Relaxed surfaces of Cr3Te4 (I-43m)

Miller indices refer to the conventional cell with roughly a = 11.1 Å. A slab's termination, or an adsorbate's site, needn't be the most stable one. Unless it was free, the lattice is the bulk crystal's, which may come from another functional.

A (100) slab with O added as an adsorbate (24 Cr, 1 O and 32 Te atoms, net moment 78 μB), relaxed in r2SCAN with the first 28 atoms held:
57
Lattice="11.282 0 0 0 11.282 0 0 0 22.9819" pbc="T T F"
Te 1.382 1.382 5.546
Te 9.9 9.9 5.546
Te 7.064 1.291 5.982
Te 4.128 4.128 6.013
Te 9.991 4.218 5.982
Te 1.291 7.064 5.982
Te 7.154 7.154 6.013
Te 4.218 9.991 5.982
Cr 4.14 1.433 6.19
Cr 9.905 1.377 6.153
Cr 1.433 4.14 6.19
Cr 9.849 7.142 6.19
Cr 7.142 9.849 6.19
Cr 1.377 9.905 6.153
Cr 7.128 1.406 8.731
Cr 4.211 4.211 8.736
Cr 9.876 4.154 8.731
Cr 1.406 7.128 8.731
Cr 7.071 7.071 8.736
Cr 4.154 9.876 8.731
Te 9.833 1.449 8.802
Te 1.449 9.833 8.802
Te 4.353 1.411 8.915
Te 7.049 4.233 8.948
Te 1.411 4.353 8.915
Te 9.871 6.929 8.915
Te 4.233 7.049 8.948
Te 6.929 9.871 8.915
Te 4.23 4.232 11.541
Te 7.042 7.05 11.53
Te 4.332 9.875 11.533
Te 6.918 1.41 11.565
Te 9.868 4.354 11.565
Te 1.401 6.925 11.562
Te 1.436 1.447 11.676
Cr 4.143 1.379 11.737
Cr 1.401 4.15 11.746
Cr 7.07 4.209 11.744
Cr 4.203 7.105 11.735
Cr 9.871 7.131 11.746
Te 9.812 9.836 11.667
Cr 7.094 9.877 11.718
Cr 1.37 1.381 14.324
Cr 7.137 1.425 14.296
Cr 9.844 4.136 14.291
Cr 1.424 7.14 14.289
Cr 9.873 9.902 14.31
Te 7.08 9.984 14.437
Te 4.227 1.218 14.482
Te 7.147 4.117 14.468
Te 1.293 4.22 14.5
Te 9.989 7.062 14.495
Te 4.124 7.217 14.461
Te 9.904 1.371 14.924
Te 1.407 9.905 14.907
Cr 4.111 9.842 15.045
O 4.406 9.842 16.579

A (100) slab (24 Cr and 32 Te atoms, net moment 80 μB), relaxed in r2SCAN with the first 28 atoms held:
56
Lattice="11.282 0 0 0 11.282 0 0 0 22.9819" pbc="T T F"
Te 1.382 1.382 5.546
Te 9.9 9.9 5.546
Te 7.064 1.291 5.982
Te 4.128 4.128 6.013
Te 9.991 4.218 5.982
Te 1.291 7.064 5.982
Te 7.154 7.154 6.013
Te 4.218 9.991 5.982
Cr 4.14 1.433 6.19
Cr 9.905 1.377 6.153
Cr 1.433 4.14 6.19
Cr 9.849 7.142 6.19
Cr 7.142 9.849 6.19
Cr 1.377 9.905 6.153
Cr 7.128 1.406 8.731
Cr 4.211 4.211 8.736
Cr 9.876 4.154 8.731
Cr 1.406 7.128 8.731
Cr 7.071 7.071 8.736
Cr 4.154 9.876 8.731
Te 9.833 1.449 8.802
Te 1.449 9.833 8.802
Te 4.353 1.411 8.915
Te 7.049 4.233 8.948
Te 1.411 4.353 8.915
Te 9.871 6.929 8.915
Te 4.233 7.049 8.948
Te 6.929 9.871 8.915
Te 4.244 4.233 11.53
Te 7.064 7.053 11.531
Te 6.943 1.415 11.572
Te 9.885 4.357 11.566
Te 1.424 6.93 11.571
Te 4.372 9.874 11.564
Te 1.461 1.45 11.687
Cr 7.084 4.215 11.747
Cr 4.223 7.069 11.749
Te 9.847 9.838 11.687
Cr 4.167 1.409 11.753
Cr 1.416 4.155 11.752
Cr 9.891 7.132 11.75
Cr 7.144 9.882 11.755
Cr 1.392 1.379 14.338
Cr 7.153 1.443 14.301
Cr 9.862 4.152 14.295
Cr 1.449 7.144 14.299
Cr 4.151 9.851 14.297
Cr 9.918 9.912 14.337
Te 4.238 1.292 14.506
Te 7.168 4.138 14.47
Te 1.303 4.221 14.504
Te 10.006 7.068 14.502
Te 4.143 7.157 14.475
Te 7.082 9.999 14.513
Te 9.914 1.385 14.941
Te 1.403 9.906 14.942
